Relaxed surfaces of Sc2GaCo3 (P63/mmc)

Miller indices refer to the conventional cell with roughly a = 5.0 Å, c = 7.9 Å. A slab's termination, or an adsorbate's site, needn't be the most stable one. Unless it was free, the lattice is the bulk crystal's, which may come from another functional.

A (0001) slab with N added as an adsorbate (12 Co, 4 Ga, 1 N and 8 Sc atoms, net moment 6.9 μB), relaxed in RPBE with the first 15 atoms held:
25
Lattice="5.0452 0 0 0 8.7386 0 0 0 22.9915" pbc="T T F"
Ga 0 8.698 6.307
Sc 2.523 7.187 6.795
Sc 0 2.878 6.866
Co 1.358 0.797 8.194
Co 3.687 0.797 8.194
Co 0 7.116 8.21
Co 2.523 2.926 8.266
Co 1.24 5.066 8.27
Co 3.805 5.066 8.27
Sc 2.523 7.276 9.707
Sc 0 2.917 9.762
Ga 0 8.731 10.112
Ga 2.523 4.377 10.379
Sc 2.523 1.452 10.73
Sc 0 5.832 10.785
Co 1.218 7.975 12.147
Co 3.827 7.975 12.147
Co 0 1.402 12.196
Co 1.165 3.511 12.27
Co 3.88 3.511 12.27
Co 2.523 5.854 12.484
N 2.523 7.535 13.341
Sc 2.523 1.021 13.644
Sc 0 5.718 13.673
Ga 2.523 4.059 14.22

A (0001) slab with N added as an adsorbate (12 Co, 4 Ga, 1 N and 8 Sc atoms, net moment 5.1 μB), relaxed in RPBE with the first 15 atoms held:
25
Lattice="5.0452 0 0 0 8.7386 0 0 0 22.9915" pbc="T T F"
Ga 0 8.698 6.307
Sc 2.523 7.187 6.795
Sc 0 2.878 6.866
Co 1.358 0.797 8.194
Co 3.687 0.797 8.194
Co 0 7.116 8.21
Co 2.523 2.926 8.266
Co 1.24 5.066 8.27
Co 3.805 5.066 8.27
Sc 2.523 7.276 9.707
Sc 0 2.917 9.762
Ga 0 8.731 10.112
Ga 2.523 4.377 10.379
Sc 2.523 1.452 10.73
Sc 0 5.832 10.785
Co 1.329 8.028 12.099
Co 4.948 1.455 12.245
Co 2.53 5.997 12.199
Co 3.752 8.041 12.218
Co 1.127 3.595 12.252
Co 3.871 3.553 12.255
N 0.116 8.651 13.326
Sc 2.018 1.377 13.626
Sc 0.016 6.299 13.685
Ga 2.514 4.46 14.066

A (0001) slab (12 Co, 4 Ga and 8 Sc atoms, net moment 9.1 μB), relaxed in RPBE with the first 15 atoms held:
24
Lattice="5.0452 0 0 0 8.7386 0 0 0 22.9915" pbc="T T F"
Ga 0 8.698 6.307
Sc 2.523 7.187 6.795
Sc 0 2.878 6.866
Co 1.358 0.797 8.194
Co 3.687 0.797 8.194
Co 0 7.116 8.21
Co 2.523 2.926 8.266
Co 1.24 5.066 8.27
Co 3.805 5.066 8.27
Sc 2.523 7.276 9.707
Sc 0 2.917 9.762
Ga 0 8.731 10.112
Ga 2.523 4.377 10.379
Sc 2.523 1.452 10.73
Sc 0 5.832 10.785
Co 5.044 1.444 12.222
Co 1.285 8.043 12.219
Co 3.762 8.045 12.221
Co 1.164 3.575 12.298
Co 3.882 3.574 12.299
Co 2.52 5.993 12.28
Sc 2.519 1.505 13.625
Sc 5.044 5.93 13.695
Ga 2.522 4.419 14.185
